Relaxed crystal structures

Be2PbGeSb4 (I-4), relaxed in r2SCAN:
{"group": "I-4", "cell": {"a": 6.009, "c": 12.112}, "sites": [["Be", "2a", 0, 0, 0], ["Be", "2c", 0, 0.5, 0.25], ["Pb", "2b", 0, 0, 0.5], ["Ge", "2d", 0, 0.5, 0.75], ["Sb", "8g", 0.204, 0.2321, 0.1313]]}
